Relaxed structures from a DFT study of the aqueous cleavage of the Si-O bond of Si(OSiH3)F2-OSiH3 (a cluster model of SiO2) by HF; no further explicit waters

They can include metastable forms and fragments. Learned potentials proposed many of the starting structures.

The reactants' complex (3 F, 7 H, 2 O and 3 Si atoms, singlet), relaxed in B3LYP-D4 in a continuum of water:
15
pbc="F F F"
F -1.08 0.543 2.159
Si -0.133 0.726 0.895
F 0.469 2.192 1.04
O -1.053 0.681 -0.44
Si -1.022 -0.242 -1.865
O 1.007 -0.367 0.859
Si 2.297 -1.37 1.152
F -3.043 2.413 -0.373
H -2.142 0.267 -2.679
H 0.282 -0.025 -2.523
H -1.207 -1.66 -1.497
H 2.021 -2.133 2.388
H 2.425 -2.275 -0.009
H 3.508 -0.536 1.308
H -2.33 1.784 -0.414

The products' complex (3 F, 7 H, 2 O and 3 Si atoms, singlet), relaxed in B3LYP-D4 in a continuum of water:
15
pbc="F F F"
F 0.829 0.823 1.927
Si -0.713 0.992 1.596
F -0.927 2.322 0.759
O -1.417 -0.294 1.007
Si -1.689 -1.351 -0.253
O 0.566 0.565 -0.877
Si 2.123 -0.019 -0.966
F -1.381 1.308 3.009
H -2.797 -2.22 0.201
H -2.096 -0.599 -1.457
H -0.479 -2.161 -0.495
H 2.179 -1.141 -0.008
H 2.418 -0.494 -2.34
H 3.104 1.028 -0.592
H 0.28 1.24 -1.511

An intermediate (3 F, 7 H, 2 O and 3 Si atoms, singlet), relaxed in B3LYP-D4 in a continuum of water:
15
pbc="F F F"
F 1.525 -0.066 2.116
Si 0.522 0.771 1.172
F 1.031 2.255 0.808
O 1.661 0.18 -0.31
Si 1.126 -0.698 -1.686
O -0.644 0.036 0.312
Si -2.276 -0.279 0.387
F -0.435 1.271 2.422
H 0.587 -1.996 -1.248
H 0.138 0.114 -2.417
H 2.363 -0.872 -2.477
H -2.609 -1.029 -0.842
H -2.569 -1.095 1.587
H -3.027 0.996 0.436
H 2.606 0.413 -0.26

An intermediate (3 F, 7 H, 2 O and 3 Si atoms, singlet), relaxed in B3LYP-D4 in a continuum of water:
15
pbc="F F F"
F -1.716 -1.714 -1.013
Si -0.736 -0.456 -1.235
F -1.876 0.461 -1.998
O -0.402 0.594 -0.041
Si -0.831 2.109 0.495
O 0.622 -1.549 -0.319
Si 1.5 -1.074 1.077
F 0.213 -0.584 -2.53
H -0.018 2.364 1.704
H -0.528 3.111 -0.552
H -2.273 2.13 0.826
H 2.386 -2.23 1.328
H 0.56 -0.873 2.192
H 2.281 0.135 0.765
H 0.818 -2.424 -0.701
